Relaxed surfaces of Pd9Sn8Mg8 (F-43m)

Miller indices refer to the conventional cell with roughly a = 12.6 Å. A slab's termination, or an adsorbate's site, needn't be the most stable one. Unless it was free, the lattice is the bulk crystal's, which may come from another functional.

A (111) slab (16 Mg, 18 Pd and 16 Sn atoms), relaxed in r2SCAN with the first 24 atoms held:
50
Lattice="8.9303 0 0 -4.4652 7.7339 0 0 0 27.2209" pbc="T T F"
Mg 0 0 10.927
Mg 4.465 0.074 10.911
Mg 2.297 3.83 10.911
Mg 6.633 3.83 10.911
Pd 0 2.619 11.767
Pd 4.465 2.578 11.796
Pd -2.197 6.425 11.767
Pd 2.197 6.425 11.767
Sn 2.223 1.284 12.711
Sn 6.707 1.284 12.711
Sn 4.465 5.167 12.711
Sn 0 5.156 12.769
Mg 0 2.538 14.516
Mg 4.465 2.578 14.452
Mg -2.267 6.465 14.516
Mg 2.267 6.465 14.516
Pd 0 5.156 15.442
Pd 2.268 1.309 15.471
Pd 6.663 1.309 15.471
Pd 4.465 5.115 15.471
Sn 0 0 16.342
Sn -2.182 3.896 16.333
Sn 2.182 3.896 16.333
Sn 0 7.676 16.333
Mg 0 5.156 7.27
Mg 2.272 1.312 7.449
Mg 6.658 1.312 7.449
Mg 4.465 5.11 7.449
Pd 0 0 8.179
Pd -2.193 3.89 8.237
Pd 2.193 3.89 8.237
Pd 0 7.688 8.237
Sn 0 2.533 8.998
Sn 4.465 2.578 9.02
Sn -2.271 6.467 8.998
Sn 2.271 6.467 8.998
Pd 0 5.156 10.056
Pd 4.465 2.578 17.272
Mg 2.179 1.258 18.168
Mg 6.751 1.258 18.168
Mg 0 5.156 18.161
Mg 4.465 5.217 18.168
Pd 4.465 0.042 19.049
Pd 2.269 3.846 19.049
Pd 6.662 3.846 19.049
Pd 0 0 19.11
Sn 0 2.609 19.861
Sn -2.206 6.429 19.861
Sn 2.206 6.429 19.861
Sn 4.465 2.578 20.086

A (111) slab (16 Mg, 18 Pd and 16 Sn atoms), relaxed in r2SCAN with the first 21 atoms held:
50
Lattice="8.9303 0 0 -4.4652 7.7339 0 0 0 27.9654" pbc="T T F"
Pd 0 2.537 11.72
Pd 4.465 2.578 11.691
Pd -2.268 6.465 11.72
Pd 2.268 6.465 11.72
Sn 2.283 1.318 12.582
Sn 6.647 1.318 12.582
Sn 4.465 5.098 12.582
Sn 0 5.156 12.591
Pd 0 0 13.514
Mg 4.465 2.578 14.468
Mg 0 2.652 14.452
Mg -2.168 6.408 14.452
Mg 2.168 6.408 14.452
Pd 2.197 1.269 15.308
Pd 6.733 1.269 15.308
Pd 0 5.156 15.337
Pd 4.465 5.197 15.308
Sn 0 0 16.31
Sn 4.465 0.011 16.252
Sn 2.242 3.862 16.252
Sn 6.689 3.862 16.252
Mg 2.239 1.293 7.419
Mg 6.691 1.293 7.419
Mg 4.465 5.149 7.419
Mg 0 5.156 7.447
Pd 0 0 8.09
Pd -2.23 3.869 8.137
Pd 2.23 3.869 8.137
Pd 0 7.731 8.137
Sn 0 2.574 8.943
Sn 4.465 2.578 8.936
Sn -2.236 6.447 8.943
Sn 2.236 6.447 8.943
Mg 0 0 10.701
Mg -2.206 3.882 10.8
Mg 2.206 3.882 10.8
Mg 0 7.703 10.8
Mg 0 5.156 17.885
Mg 2.212 1.277 18.029
Mg 6.719 1.277 18.029
Mg 4.465 5.18 18.029
Pd 0 0 19.047
Pd -2.228 3.87 19.007
Pd 2.228 3.87 19.007
Pd 0 7.728 19.007
Sn 4.465 2.578 19.681
Sn 0 2.564 19.899
Sn -2.245 6.452 19.899
Sn 2.245 6.452 19.899
Pd 0 5.156 20.398

A (110) slab (24 Mg, 27 Pd and 24 Sn atoms), relaxed in r2SCAN with the first 25 atoms held:
75
Lattice="8.9303 0 0 0 12.6294 0 0 0 25.5474" pbc="T T F"
Sn 4.465 4.7 11.639
Mg 4.465 7.939 11.625
Pd 2.197 0 11.654
Pd 6.733 0 11.654
Mg 4.465 1.554 11.724
Sn 0 4.743 11.68
Pd 2.268 6.315 11.725
Pd 6.663 6.315 11.725
Mg 0 7.869 11.655
Sn 0 11.015 11.74
Sn 4.465 11.057 11.699
Mg 0 1.624 11.754
Sn 2.242 1.572 13.922
Sn 6.689 1.572 13.922
Pd 0 3.157 13.922
Pd 4.465 3.207 13.922
Mg 2.168 4.69 13.922
Mg 6.762 4.69 13.922
Pd 4.465 6.315 13.922
Sn 2.182 7.929 13.922
Sn 6.748 7.929 13.922
Pd 4.465 9.422 13.922
Pd 0 9.472 13.922
Mg 2.267 11.075 13.922
Mg 6.663 11.075 13.922
Sn 0 11.017 7.098
Mg 0 1.597 7.192
Sn 0 4.707 7.196
Sn 4.465 4.739 7.162
Sn 4.465 11.133 7.214
Mg 4.465 1.514 7.287
Pd 2.223 6.198 7.352
Pd 6.708 6.198 7.352
Mg 0 7.778 7.413
Mg 4.465 7.77 7.379
Pd 2.193 12.546 7.394
Pd 6.738 12.546 7.394
Pd 0 3.101 9.422
Pd 4.465 3.197 9.398
Pd 0 9.545 9.414
Pd 4.465 9.485 9.393
Sn 2.289 1.596 9.459
Sn 6.641 1.596 9.459
Mg 2.201 4.726 9.503
Mg 6.729 4.726 9.503
Sn 2.228 7.878 9.468
Sn 6.703 7.878 9.468
Mg 2.288 10.985 9.5
Mg 6.642 10.985 9.5
Pd 0 12.602 9.487
Mg 0 1.614 16.047
Mg 4.465 1.536 16.1
Pd 2.269 6.337 16.145
Pd 6.661 6.337 16.145
Sn 0 11.014 16.114
Pd 2.23 0.003 16.199
Pd 6.7 0.003 16.199
Sn 0 4.742 16.175
Sn 4.465 4.692 16.212
Mg 0 7.86 16.17
Mg 4.465 7.927 16.189
Sn 4.465 11.024 16.175
Pd 0 0.05 18.228
Pd 0 3.042 18.272
Pd 4.465 3.01 18.274
Mg 2.211 4.666 18.262
Mg 6.719 4.666 18.262
Pd 4.465 9.39 18.31
Pd 0 9.488 18.301
Sn 2.195 7.928 18.373
Sn 6.736 7.928 18.373
Mg 2.249 11.006 18.367
Mg 6.681 11.006 18.367
Sn 2.226 1.581 18.463
Sn 6.705 1.581 18.463

A (331) slab (32 Mg, 36 Pd and 32 Sn atoms), relaxed in r2SCAN with the first 42 atoms held:
100
Lattice="8.9303 0 0 4.4652 19.4632 0 0 0 25.1923" pbc="T T F"
Pd 2.197 0.504 10.391
Pd 6.733 0.504 10.391
Pd 4.465 10.195 10.437
Pd 8.93 10.244 10.425
Sn 2.182 8.742 10.779
Sn 6.748 8.742 10.779
Sn 4.465 18.416 10.845
Sn 8.93 18.447 10.795
Pd 4.465 7.171 11.15
Mg 8.93 15.395 11.439
Mg 2.168 5.59 11.522
Mg 6.762 5.59 11.522
Mg 4.465 15.334 11.484
Pd 4.465 4.146 11.862
Pd 8.93 4.098 11.874
Pd 6.733 13.837 11.908
Pd 11.128 13.837 11.908
Sn 2.242 2.555 12.238
Sn 6.689 2.555 12.238
Sn 8.93 12.246 12.195
Sn 4.465 12.297 12.226
Mg 8.93 9.203 13
Mg 4.465 9.279 13.013
Mg 6.733 18.975 12.955
Mg 11.128 18.975 12.955
Pd 2.268 7.675 13.288
Pd 6.663 7.675 13.288
Pd 4.465 17.414 13.323
Pd 8.93 17.366 13.334
Sn 4.465 6.123 13.742
Sn 8.93 6.155 13.692
Sn 6.647 15.913 13.677
Sn 11.213 15.913 13.677
Pd 8.93 14.341 14.047
Mg 8.93 3.103 14.336
Mg 4.465 3.041 14.381
Mg 6.633 12.76 14.42
Mg 11.227 12.76 14.42
Pd 2.197 1.545 14.806
Pd 6.733 1.545 14.806
Pd 4.465 11.268 14.771
Pd 8.93 11.317 14.76
Mg 2.224 4.411 7.508
Mg 6.711 4.409 7.51
Mg 4.466 14.092 7.612
Mg 8.932 14.084 7.617
Pd 4.467 2.862 7.651
Pd 8.932 2.892 7.656
Pd 6.698 12.625 7.694
Pd 11.166 12.626 7.694
Sn 2.238 1.414 7.803
Sn 6.695 1.414 7.803
Sn 8.932 11.099 7.823
Sn 4.468 11.103 7.86
Pd 8.932 0.022 8.401
Mg 4.466 8.191 8.552
Mg 8.933 8.125 8.696
Mg 6.729 17.861 8.66
Mg 11.134 17.861 8.658
Pd 4.466 16.417 9.015
Pd 2.28 6.626 9.119
Pd 6.654 6.625 9.12
Pd 8.931 16.365 9.06
Sn 4.466 5.06 9.233
Sn 8.933 5.141 9.255
Sn 6.687 14.867 9.317
Sn 11.176 14.868 9.317
Mg 4.465 2.01 10.125
Mg 6.675 11.774 10.128
Mg 11.187 11.773 10.127
Mg 8.93 2.108 10.153
Sn 6.707 9.714 15.106
Sn 11.155 9.714 15.107
Sn 4.467 19.415 15.1
Sn 8.93 19.459 15.15
Mg 2.226 6.604 15.789
Mg 6.709 6.604 15.789
Mg 4.468 16.365 15.856
Mg 8.931 16.411 15.878
Pd 4.467 5.087 16.247
Pd 6.724 14.868 16.182
Pd 11.139 14.868 16.182
Pd 8.931 5.081 16.251
Sn 4.466 13.386 16.473
Sn 2.241 3.631 16.576
Sn 6.693 3.63 16.579
Sn 8.934 13.318 16.657
Pd 8.932 2.092 16.768
Mg 4.468 10.185 17.187
Mg 8.934 10.19 17.163
Mg 2.267 0.53 17.318
Mg 6.666 0.53 17.316
Pd 2.236 8.602 17.524
Pd 6.703 8.603 17.523
Pd 8.933 18.381 17.582
Pd 4.467 18.475 17.568
Sn 4.47 7.218 17.912
Sn 8.934 7.223 17.897
Sn 6.67 16.992 17.878
Sn 11.197 16.99 17.874

A (100) slab (16 Mg, 18 Pd and 16 Sn atoms), relaxed in r2SCAN with the first 20 atoms held:
50
Lattice="8.9303 0 0 0 8.9303 0 0 0 27.049" pbc="T T F"
Mg 2.198 0 11.921
Mg 6.733 0 11.921
Sn 0 2.223 11.939
Sn 0 6.707 11.939
Sn 4.465 2.182 11.981
Mg 2.168 4.465 11.991
Mg 6.762 4.465 11.991
Sn 4.465 6.748 11.981
Pd 4.465 0 13.524
Pd 0 4.465 13.524
Pd 4.465 4.465 13.475
Pd 0 0 13.574
Sn 2.283 0 15.068
Sn 6.647 0 15.068
Mg 0 2.297 15.058
Mg 4.465 2.267 15.128
Sn 2.242 4.465 15.11
Sn 6.689 4.465 15.11
Mg 0 6.633 15.058
Mg 4.465 6.663 15.128
Pd 4.465 0 7.371
Pd 0 0 7.466
Sn 2.265 0 8.798
Sn 6.665 0 8.798
Mg 4.465 2.214 8.779
Sn 2.12 4.465 8.797
Sn 6.81 4.465 8.797
Mg 4.465 6.717 8.779
Mg 0 2.219 8.878
Mg 0 6.711 8.878
Pd 2.27 2.274 10.342
Pd 6.661 2.274 10.342
Pd 2.27 6.656 10.342
Pd 6.661 6.656 10.342
Pd 4.465 4.465 10.35
Pd 0 0 16.75
Pd 2.189 2.174 16.707
Pd 6.741 2.174 16.707
Pd 2.189 6.756 16.707
Pd 6.741 6.756 16.707
Mg 2.435 0 18.204
Mg 6.495 0 18.204
Sn 4.465 2.218 18.232
Mg 2.234 4.465 18.177
Mg 6.697 4.465 18.177
Sn 4.465 6.712 18.232
Sn 0 2.242 18.319
Sn 0 6.688 18.319
Pd 0 4.465 19.604
Pd 4.465 4.465 19.556
